Relaxed structures: Fm-3m La(100) on P-6m2 WC(10-11)

4 cells of La(100) on 5 of WC(10-11), with [01-1] along [10-1-2]; the film is strained by +2.0% and −2.3% in the plane and +0.8% along its normal. The learned potential PET-MAD placed the film on the substrate, for up to three pairs of terminations. DFT then relaxed up to 6 Å on each side of the interface, with the rest of the substrate held and the rest of the film rigid, and the same atoms of each slab alone.

The interface (C35La20W35), relaxed in r2SCAN+rVV10:
90
Lattice="0 7.5774 0 -7.2623 3.7887 0 0 0 38.4" pbc="T T F"
C -2.908 2.945 7.026
C -0.003 2.945 7.026
C -4.36 6.734 7.026
C -1.455 6.734 7.026
C -5.812 10.522 7.026
W -1.45 1.397 7.312
W -5.808 5.185 7.312
W -2.903 5.185 7.312
W -7.26 8.974 7.312
W -4.355 8.974 7.312
C -0.001 0.858 8.869
C -4.358 4.646 8.869
C -1.453 4.646 8.869
C -5.81 8.435 8.869
C -2.905 8.435 8.869
W -2.906 3.023 9.161
W -0.001 3.023 9.161
W -4.358 6.812 9.161
W -1.453 6.812 9.161
W -5.81 10.601 9.161
C -4.359 2.513 10.764
C -1.454 2.513 10.764
C -5.811 6.301 10.764
C -2.906 6.301 10.764
C -0.001 6.301 10.764
W 0 0.901 11.068
W -4.357 4.69 11.068
W -1.452 4.69 11.068
W -5.81 8.479 11.068
W -2.905 8.479 11.068
C -5.81 4.182 12.647
C -2.905 4.182 12.647
C 0 4.182 12.647
C -4.357 7.971 12.647
C -1.452 7.97 12.647
W -4.357 2.566 12.961
W -1.452 2.566 12.961
W -5.81 6.355 12.961
W -2.905 6.355 12.961
W 0 6.355 12.961
C -2.904 2.064 14.541
C 0 2.061 14.529
C -4.356 5.847 14.525
C -1.451 5.85 14.529
C -5.807 9.642 14.54
W -5.808 4.234 14.838
W -2.904 4.234 14.838
W 0 4.238 14.836
W -4.356 8.029 14.835
W -1.45 8.027 14.835
C -4.355 3.736 16.439
C -1.454 3.728 16.418
C -5.812 7.516 16.386
C -2.902 7.517 16.386
C -7.257 11.305 16.414
W -0.009 2.109 16.726
W -4.356 5.889 16.71
W -1.441 5.897 16.722
W -2.909 2.128 16.764
W -5.8 9.702 16.761
C -1.468 1.631 18.34
C -5.836 5.383 18.315
C -2.88 5.385 18.315
C -7.238 9.203 18.332
C -4.355 9.237 18.435
W -1.373 3.805 18.549
W -5.762 7.529 18.487
W -2.94 7.532 18.485
W -0.078 7.584 18.542
W -4.362 3.842 18.58
La -2.624 1.857 20.726
La -6.126 9.425 20.722
La -6.216 5.596 20.954
La -2.56 5.592 20.953
La -4.355 4.03 23.608
La -0.86 3.484 23.692
La -0.683 7.31 23.687
La -4.339 7.757 23.754
La -2.565 1.818 26.213
La -6.196 5.606 26.213
La -2.565 5.606 26.213
La -6.196 9.395 26.213
La -4.373 3.701 28.947
La -0.742 3.701 28.947
La -4.373 7.489 28.947
La -0.742 7.489 28.947
La -2.559 1.798 31.309
La -6.19 5.586 31.309
La -2.559 5.586 31.309
La -6.19 9.375 31.309

The strained slab of Fm-3m La(100) alone (La20), relaxed in r2SCAN+rVV10:
20
Lattice="0 7.5774 0 -7.2623 3.7887 0 0 0 24" pbc="T T F"
La -2.551 1.883 7.11
La -6.191 5.675 7.06
La -2.549 5.672 7.109
La -6.189 9.466 7.064
La -4.365 3.737 9.516
La -0.732 3.83 9.51
La -4.368 7.522 9.509
La -0.736 7.62 9.516
La -2.55 1.888 12.107
La -6.181 5.677 12.107
La -2.55 5.677 12.107
La -6.181 9.465 12.107
La -4.357 3.771 14.841
La -0.726 3.771 14.841
La -4.357 7.56 14.841
La -0.726 7.56 14.841
La -2.544 1.868 17.203
La -6.175 5.656 17.203
La -2.544 5.656 17.203
La -6.175 9.445 17.203
